Relaxed surfaces of Mg2ZnSe2S (Cmc21)

Miller indices refer to the conventional cell with roughly a = 12.4 Å, b = 7.1 Å, c = 6.6 Å. A slab's termination, or an adsorbate's site, needn't be the most stable one. Unless it was free, the lattice is the bulk crystal's, which may come from another functional.

A (110) slab (8 Mg, 4 S, 8 Se and 4 Zn atoms), relaxed in r2SCAN:
24
Lattice="6.5749 0 0 0 7.1069 0 0 0 24.7184" pbc="T T F"
Se 2.614 1.253 7.063
S 5.742 5.827 7.138
Mg 0.236 0.771 7.627
Zn 3.628 6.321 7.673
Se 2.509 4.828 9.218
Mg 6.498 4.763 9.16
Mg 3.23 2.347 9.283
Se 5.818 2.303 9.404
Se 5.808 6.007 11.328
S 2.437 1.248 11.377
Mg 3.23 6.024 11.381
Zn 0.079 1.216 11.467
Zn 3.366 2.294 13.251
S 5.725 2.261 13.342
Mg 6.517 4.592 13.337
Se 2.521 4.61 13.391
Se 2.531 1.207 15.314
Mg 6.518 1.163 15.435
Se 5.796 5.789 15.5
Mg 3.21 5.854 15.559
Zn 0.341 4.296 17.046
Mg 3.524 2.738 17.091
S 2.454 4.789 17.58
Se 5.901 2.257 17.656

A (100) slab (8 Mg, 4 S, 8 Se and 4 Zn atoms), relaxed in r2SCAN with the first 8 atoms held:
24
Lattice="6.5749 0 0 0 7.0628 0 0 0 24.6867" pbc="T T F"
Mg 0.004 2.299 11.357
Se 2.577 2.294 11.359
Mg 3.291 4.763 11.357
Se 5.865 4.769 11.359
Zn 3.414 1.072 13.327
S 5.768 1.079 13.327
Zn 0.127 5.991 13.327
S 2.481 5.984 13.327
S 2.515 2.397 7.12
S 5.802 4.665 7.12
Zn 0.379 2.82 7.641
Zn 3.667 4.243 7.641
Mg 3.273 1.222 9.095
Se 5.858 1.245 9.125
Se 2.571 5.818 9.125
Mg 6.56 5.841 9.095
Se 2.556 2.282 15.285
Se 5.843 4.781 15.285
Mg 6.536 2.294 15.357
Mg 3.249 4.768 15.357
Mg 3.557 0.872 17.139
Mg 0.269 6.191 17.139
Se 5.929 1.381 17.656
Se 2.641 5.681 17.656

A (010) slab (12 Mg, 6 S, 12 Se and 6 Zn atoms), relaxed in r2SCAN:
36
Lattice="6.5749 0 0 0 12.3349 0 0 0 22.7709" pbc="T T F"
S 5.788 0 7.081
Se 5.927 4.193 7.111
Se 5.927 8.142 7.111
Zn 3.725 0 7.818
Mg 3.576 4.192 7.823
Mg 3.576 8.142 7.823
Mg 6.486 1.989 8.258
Mg 6.486 10.346 8.258
Se 2.511 1.975 8.441
Zn 6.556 6.167 8.378
Se 2.511 10.36 8.441
S 2.415 6.167 8.586
S 5.68 6.167 10.629
Se 5.784 1.971 10.789
Zn 3.322 6.167 10.781
Se 5.784 10.364 10.789
Mg 3.208 1.967 10.946
Mg 3.208 10.368 10.946
Mg 6.496 4.2 11.825
Mg 6.496 8.135 11.825
Zn 0.035 0 11.99
Se 2.496 4.196 11.982
Se 2.496 8.139 11.982
S 2.392 0 12.142
S 5.702 0 14.185
Se 5.799 4.192 14.33
Se 5.799 8.142 14.33
Zn 3.268 0 14.393
Mg 3.199 4.178 14.513
Mg 3.199 8.156 14.513
Mg 0.288 1.975 14.947
Mg 0.288 10.36 14.947
Zn 0.437 6.167 14.953
Se 2.639 1.975 15.66
S 2.5 6.167 15.689
Se 2.639 10.36 15.66

A (310) slab (12 Mg, 6 S, 12 Se and 6 Zn atoms), relaxed in r2SCAN:
36
Lattice="6.5749 0 0 0 12.2587 0 0 0 22.8235" pbc="T T F"
Se 2.658 4.133 6.959
Se 2.654 12.234 7.092
S 2.471 8.321 7.241
Mg 0.316 4.162 7.645
Mg 0.304 12.17 7.809
Zn 0.381 8.345 7.939
Mg 3.193 6.245 8.261
Zn 3.274 10.218 8.273
Mg 3.206 2.103 8.397
Se 5.793 6.292 8.437
S 5.7 10.174 8.489
Se 5.816 2.08 8.59
Se 2.46 10.284 10.663
S 2.425 2.179 10.796
Se 2.495 6.051 10.783
Zn 0.071 2.177 10.942
Mg 6.494 6.07 10.934
Mg 6.458 10.252 10.854
Mg 3.207 0.136 11.89
Zn 3.358 4.029 11.881
Se 5.782 0.155 12.04
S 5.712 4.027 12.027
Mg 3.17 8.213 11.97
Se 5.748 8.181 12.16
Se 2.529 4.125 14.234
S 2.413 8.29 14.334
Mg 6.494 4.102 14.426
Se 2.505 12.172 14.387
Zn 6.562 8.247 14.551
Mg 6.481 12.22 14.562
Zn 3.668 10.12 14.885
Mg 3.591 6.294 15.015
Mg 3.603 2.044 15.179
S 5.758 10.144 15.582
Se 5.942 6.23 15.731
Se 5.946 2.073 15.865
